Relaxed surfaces of CuPdO2 (Pmna)

Miller indices refer to the conventional cell with roughly a = 5.3 Å, b = 4.2 Å, c = 4.2 Å. A slab's termination, or an adsorbate's site, needn't be the most stable one. Unless it was free, the lattice is the bulk crystal's, which may come from another functional.

A (111) slab (16 Cu, 32 O and 16 Pd atoms), relaxed in r2SCAN:
64
Lattice="6.7296 0 0 -1.4514 10.6394 0 0 0 23.4102" pbc="T T F"
O 3.016 5.09 7.232
O -1.074 10.41 7.232
O 1.645 2.528 7.307
O 4.284 7.848 7.307
Pd 2.042 0.641 7.859
Pd 5.473 0.601 7.856
Cu 0.103 3.264 7.903
Cu 3.33 3.314 7.856
Pd 1.382 5.921 7.856
Pd 4.681 5.961 7.859
Cu -0.76 8.634 7.856
Cu 2.742 8.584 7.903
O 5.125 4.022 8.355
O 1.035 9.342 8.355
O 3.757 1.517 8.495
O -0.334 6.836 8.495
O 5.771 0.495 9.848
O 0.373 3.032 9.817
O 1.68 5.815 9.848
O 3.012 8.352 9.817
Cu 0.75 1.247 10.428
Cu 4.083 1.27 10.401
Pd 2.056 3.921 10.444
Pd 5.413 3.915 10.389
Cu -0.007 6.59 10.401
Cu 3.389 6.567 10.428
Pd 1.323 9.234 10.389
Pd 4.695 9.241 10.444
O 2.427 2.031 11.037
O 5.066 7.351 11.037
O 3.743 4.795 11.095
O -0.347 10.115 11.095
O 4.438 1.018 12.315
O 0.347 6.337 12.315
O 5.754 3.782 12.373
O 1.663 9.101 12.373
Pd 2.768 1.898 13.021
Pd 6.125 1.891 12.966
Cu 4.098 4.542 13.009
Cu 0.701 4.565 12.983
Pd 2.034 7.211 12.966
Pd 5.407 7.218 13.021
Cu 0.007 9.862 13.009
Cu 3.341 9.885 12.983
O 1.078 2.78 13.593
O 2.41 5.317 13.562
O 3.718 8.1 13.593
O 5.049 10.637 13.562
O 4.424 4.296 14.915
O 0.334 9.616 14.915
O 3.055 1.791 15.055
O 5.695 7.11 15.055
Cu 1.348 2.548 15.507
Cu 3.987 7.868 15.507
Cu 4.851 2.498 15.554
Pd -0.591 5.171 15.551
Pd 2.708 5.211 15.554
Cu 0.76 7.818 15.554
Pd -1.382 10.531 15.554
Pd 2.048 10.491 15.551
O -0.193 3.284 16.103
O 2.446 8.604 16.103
O 5.165 0.722 16.179
O 1.074 6.042 16.179

A (111) slab with H2O added as an adsorbate (16 Cu, 2 H, 33 O and 16 Pd atoms), relaxed in r2SCAN with the first 32 atoms held:
67
Lattice="6.7296 0 0 -1.4514 10.6394 0 0 0 23.4102" pbc="T T F"
O 3.016 5.09 5.982
O -1.074 10.41 5.982
O 1.645 2.528 6.057
O 4.284 7.848 6.057
Pd 2.042 0.641 6.609
Pd 5.473 0.601 6.606
Cu 3.33 3.314 6.606
Pd 1.382 5.921 6.606
Pd 4.681 5.961 6.609
Cu -0.76 8.634 6.606
Cu 0.103 3.264 6.653
Cu 2.742 8.584 6.653
O 5.125 4.022 7.105
O 1.035 9.342 7.105
O 3.757 1.517 7.245
O -0.334 6.836 7.245
O 5.771 0.495 8.598
O 0.373 3.032 8.567
O 1.68 5.815 8.598
O 3.012 8.352 8.567
Pd 5.413 3.915 9.139
Pd 1.323 9.234 9.139
Cu 0.75 1.247 9.178
Cu 4.083 1.27 9.151
Pd 2.056 3.921 9.194
Cu -0.007 6.59 9.151
Cu 3.389 6.567 9.178
Pd 4.695 9.241 9.194
O 2.427 2.031 9.787
O 3.743 4.795 9.845
O 5.066 7.351 9.787
O -0.347 10.115 9.845
O 4.437 1.016 11.065
O 5.755 3.781 11.123
O 0.349 6.333 11.066
O 1.664 9.1 11.123
Pd 6.125 1.89 11.715
Cu 0.707 4.562 11.736
Pd 2.035 7.207 11.717
Cu 3.342 9.883 11.726
Pd 2.765 1.893 11.772
Cu 4.092 4.541 11.756
Pd 5.408 7.215 11.769
Cu 0.009 9.861 11.756
O 1.077 2.776 12.347
O 2.41 5.317 12.34
O 3.718 8.1 12.337
O 5.05 10.635 12.311
O 4.429 4.281 13.655
O 0.336 9.614 13.664
O 3.054 1.781 13.807
O 5.697 7.105 13.805
Cu 3.993 7.877 14.249
Cu 1.343 2.533 14.261
Cu 4.849 2.487 14.308
Pd -0.595 5.163 14.304
Pd 2.728 5.188 14.309
Cu 0.762 7.82 14.296
Pd -1.383 10.525 14.305
Pd 2.047 10.486 14.312
O 5.165 0.714 14.942
O -0.199 3.277 14.863
O 2.45 8.598 14.871
O 1.064 6.054 14.957
O 2.915 5.042 16.412
H 2.08 5.559 16.486
H 3.629 5.604 16.737

A (111) slab with NH3 added as an adsorbate (16 Cu, 3 H, 1 N, 32 O and 16 Pd atoms), relaxed in r2SCAN with the first 32 atoms held:
68
Lattice="6.7296 0 0 -1.4514 10.6394 0 0 0 23.4102" pbc="T T F"
O 3.016 5.09 5.982
O -1.074 10.41 5.982
O 1.645 2.528 6.057
O 4.284 7.848 6.057
Pd 2.042 0.641 6.609
Pd 5.473 0.601 6.606
Cu 3.33 3.314 6.606
Pd 1.382 5.921 6.606
Pd 4.681 5.961 6.609
Cu -0.76 8.634 6.606
Cu 0.103 3.264 6.653
Cu 2.742 8.584 6.653
O 5.125 4.022 7.105
O 1.035 9.342 7.105
O 3.757 1.517 7.245
O -0.334 6.836 7.245
O 5.771 0.495 8.598
O 0.373 3.032 8.567
O 1.68 5.815 8.598
O 3.012 8.352 8.567
Pd 5.413 3.915 9.139
Pd 1.323 9.234 9.139
Cu 0.75 1.247 9.178
Cu 4.083 1.27 9.151
Pd 2.056 3.921 9.194
Cu -0.007 6.59 9.151
Cu 3.389 6.567 9.178
Pd 4.695 9.241 9.194
O 2.427 2.031 9.787
O 3.743 4.795 9.845
O 5.066 7.351 9.787
O -0.347 10.115 9.845
O 4.444 1.018 11.063
O 5.76 3.783 11.121
O 0.351 6.338 11.065
O 1.665 9.106 11.124
Pd 6.13 1.888 11.717
Cu 0.71 4.565 11.724
Pd 2.038 7.214 11.715
Cu 3.35 9.886 11.733
Pd 2.775 1.899 11.768
Cu 4.108 4.545 11.755
Pd 5.41 7.217 11.769
Cu -0.001 9.868 11.763
O 6.494 -0.001 12.349
O 1.084 2.783 12.337
O 2.419 5.319 12.311
O 3.72 8.099 12.343
O 4.444 4.305 13.664
O 0.359 9.611 13.661
O 3.075 1.794 13.8
O 5.71 7.111 13.805
Cu 1.371 2.565 14.247
Cu 4.877 2.506 14.285
Pd -0.575 5.177 14.313
Pd 2.728 5.216 14.305
Cu 0.785 7.814 14.292
Cu 3.999 7.858 14.256
Pd -1.338 10.516 14.337
Pd 2.077 10.495 14.296
O 5.176 0.752 14.95
O -0.169 3.291 14.876
O 1.092 6.047 14.944
O 2.464 8.606 14.875
N -0.887 10.394 16.347
H 0.115 10.384 16.52
H 0.139 0.577 16.764
H 5.422 9.572 16.767
